Relaxed surfaces of BiCu14Be16Ni4Tl (P4mm)

Miller indices refer to the conventional cell with roughly a = 3.7 Å, c = 28.1 Å. A slab's termination, or an adsorbate's site, needn't be the most stable one. Unless it was free, the lattice is the bulk crystal's, which may come from another functional.

A (001) slab (16 Be, 1 Bi, 14 Cu, 4 Ni and 1 Tl atoms), relaxed in PBEsol with the first 26 atoms held:
36
Lattice="3.6975 0 0 0 3.6975 0 0 0 40.2215" pbc="T T F"
Ni 1.849 0 11.924
Ni 0 1.849 11.924
Be 0 0 13.18
Be 1.849 1.849 13.182
Cu 1.849 0 14.57
Cu 0 1.849 14.57
Be 0 0 15.96
Be 1.849 1.849 15.957
Cu 1.849 0 17.326
Cu 0 1.849 17.326
Be 0 0 18.676
Be 1.849 1.849 18.675
Cu 1.849 0 20.049
Cu 0 1.849 20.049
Be 0 0 21.427
Be 1.849 1.849 21.43
Cu 1.849 0 22.781
Cu 0 1.849 22.781
Be 0 0 24.141
Be 1.849 1.849 24.143
Cu 1.849 0 25.531
Cu 0 1.849 25.531
Be 0 0 26.929
Be 1.849 1.849 26.924
Ni 1.849 0 28.173
Ni 0 1.849 28.173
Bi 0 0 7.281
Cu 1.849 0 9.315
Cu 0 1.849 9.315
Be 0 0 10.684
Be 1.849 1.849 10.725
Be 0 0 29.443
Be 1.849 1.849 29.439
Cu 1.849 0 30.826
Cu 0 1.849 30.826
Tl 1.849 1.849 33.068
